Relaxed point defects in Y10Ir3Pd27 (I4/m)

Each is one defect in a periodic cell, named by the atoms that it adds and removes. Nearby atoms may have rearranged, and its site needn't be the most stable one. Unless it was free, the lattice is the bulk crystal's, which may come from another functional.

One interstitial C atom (CIr6Pd54Y20, net moment 2.9 μB), relaxed in r2SCAN with the lattice free:
81
Lattice="-6.4708 -6.4708 8.1945 -6.4708 6.4708 -8.1945 0 -25.883 16.389" pbc="T T T"
Pd -5.814 1.927 -4.087
Y -10.33 1.302 -2.069
Y -6.47 -0.001 -2.049
Pd -3.866 1.287 -2.046
Pd -5.818 -4.53 -0.007
Pd -7.11 -1.94 -0.007
Ir -10.968 -0.659 -0.007
Pd -4.515 -0.652 -0.007
Pd -6.47 -6.472 2.041
Pd -10.339 -5.198 2.047
Y -3.885 -5.173 2.041
Y -7.769 -3.887 2.041
Pd -1.287 -3.868 2.032
Pd -5.196 -2.603 2.047
Y -11.637 -2.611 2.055
Pd -5.814 -11.015 4.073
Pd -7.113 -8.41 4.109
Pd -11.012 -7.128 4.073
Pd -4.532 -7.115 4.109
Pd -8.408 -5.829 4.109
Pd -1.927 -5.817 4.073
Pd -5.827 -4.534 4.109
Pd -9.705 -3.237 4.09
Pd -3.234 -3.237 4.09
Y -6.47 -12.943 6.145
Pd -3.868 -11.669 6.133
Y -10.355 -11.644 6.139
Y -1.298 -10.358 6.139
Pd -7.758 -10.339 6.148
Pd -11.666 -9.074 6.133
Y -5.167 -9.082 6.125
Y -9.08 -7.775 6.125
Pd -2.603 -7.76 6.148
Ir -6.47 -6.472 6.111
Ir -5.812 -17.441 8.187
Pd -7.12 -14.897 8.187
Pd -10.999 -13.595 8.187
Pd -4.531 -13.583 8.187
Pd -8.409 -12.302 8.187
Pd -1.941 -12.291 8.187
Pd -5.82 -10.988 8.187
Pd -9.699 -9.693 8.187
Pd -3.249 -9.701 8.187
Ir -7.127 -8.444 8.187
C -6.47 -6.472 8.187
Pd -10.337 -18.126 10.227
Y -3.86 -18.11 10.249
Y -7.773 -16.804 10.249
Pd -1.273 -16.812 10.242
Y -11.642 -15.528 10.236
Pd -5.182 -15.547 10.227
Pd -9.072 -14.217 10.242
Y -2.584 -14.242 10.236
Y -6.47 -12.943 10.23
Ir -6.47 -19.414 10.264
Pd -7.113 -21.351 12.265
Pd -11.012 -20.069 12.302
Pd -4.532 -20.057 12.265
Pd -8.408 -18.771 12.265
Pd -1.927 -18.758 12.302
Pd -5.827 -17.476 12.265
Pd -9.705 -16.178 12.285
Pd -3.234 -16.178 12.285
Pd -7.125 -14.871 12.302
Pd -7.744 -23.283 14.328
Y -1.302 -23.274 14.32
Pd -11.653 -22.017 14.343
Y -5.171 -21.999 14.334
Y -9.055 -20.713 14.334
Pd -2.601 -20.688 14.328
Pd -6.47 -19.414 14.334
Pd -8.424 -25.234 16.382
Ir -1.971 -25.227 16.382
Pd -5.829 -23.945 16.382
Pd -9.712 -22.663 16.382
Pd -3.22 -22.655 16.382
Pd -7.122 -21.355 16.382
Pd -9.074 -27.172 18.421
Y -2.609 -27.188 18.444
Y -6.47 -25.884 18.424
Pd -7.125 -27.813 20.462
